Relaxed structures: MgZn2F6

In MgZn2F6, every Zn atom was replaced by Co, Cu, Cd or Hg. Each began in the structure of MgZn2F6, and the atoms and the lattice relaxed within its symmetry.

MgZn2F6 (P-31m), relaxed in LDA (SIESTA):
{"group": "P-31m", "cell": {"a": 5.079, "c": 4.247}, "sites": [["F", "6k", 0, 0.3307, 0.2512], ["Mg", "1a", 0, 0, 0], ["Zn", "2d", "1/3", "2/3", 0.5]]}

MgCo2F6 (P-31m), spin-polarized, relaxed in r2SCAN (VASP) (doubtful: it relaxed to a cell whose proportions differ from the given one's by over 8%):
{"group": "P-31m", "cell": {"a": 5.107, "c": 4.401}, "sites": [["Co", "2d", "1/3", "2/3", 0.5], ["F", "6k", 0, 0.3263, 0.2537], ["Mg", "1a", 0, 0, 0]]}

MgCo2F6 (P-31m), spin-polarized, relaxed in LDA (SIESTA):
{"group": "P-31m", "cell": {"a": 4.852, "c": 4.576}, "sites": [["Co", "2d", "1/3", "2/3", 0.5], ["F", "6k", 0, 0.3306, 0.2492], ["Mg", "1a", 0, 0, 0]]}

MgCu2F6 (P-31m), spin-polarized, unstable to distortion according to a learned potential, relaxed in r2SCAN (VASP):
{"group": "P-31m", "cell": {"a": 5.081, "c": 4.391}, "sites": [["Cu", "2d", "1/3", "2/3", 0.5], ["F", "6k", 0, 0.3289, 0.2541], ["Mg", "1a", 0, 0, 0]]}

MgCu2F6 (P-31m), spin-polarized, unstable to distortion according to a learned potential, relaxed in LDA (SIESTA):
{"group": "P-31m", "cell": {"a": 5.096, "c": 4.184}, "sites": [["Cu", "2d", "1/3", "2/3", 0.5], ["F", "6k", 0, 0.3334, 0.2513], ["Mg", "1a", 0, 0, 0]]}

MgCd2F6 (P-31m), relaxed in LDA (SIESTA) (doubtful: it relaxed to a cell whose proportions differ from the given one's by over 8%):
{"group": "P-31m", "cell": {"a": 5.562, "c": 4.123}, "sites": [["Cd", "2d", "1/3", "2/3", 0.5], ["F", "6k", 0, 0.3127, 0.237], ["Mg", "1a", 0, 0, 0]]}

MgHg2F6 (P-31m), relaxed in r2SCAN (VASP):
{"group": "P-31m", "cell": {"a": 5.69, "c": 4.462}, "sites": [["F", "6k", 0, 0.2989, 0.2371], ["Hg", "2d", "1/3", "2/3", 0.5], ["Mg", "1a", 0, 0, 0]]}

MgCd2F6 (P-31m), held on the lattice of MgZn2F6, relaxed in PBEsol (GPAW):
{"group": "P-31m", "cell": {"a": 5.107, "c": 4.454}, "sites": [["Cd", "2d", "1/3", "2/3", 0.5], ["F", "6k", 0, 0.3137, 0.2266], ["Mg", "1a", 0, 0, 0]]}

MgCd2F6 (P-31m), held on the lattice of MgZn2F6, relaxed in LDA (SIESTA):
{"group": "P-31m", "cell": {"a": 5.08, "c": 4.246}, "sites": [["Cd", "2d", "1/3", "2/3", 0.5], ["F", "6k", 0, 0.3172, 0.2195], ["Mg", "1a", 0, 0, 0]]}
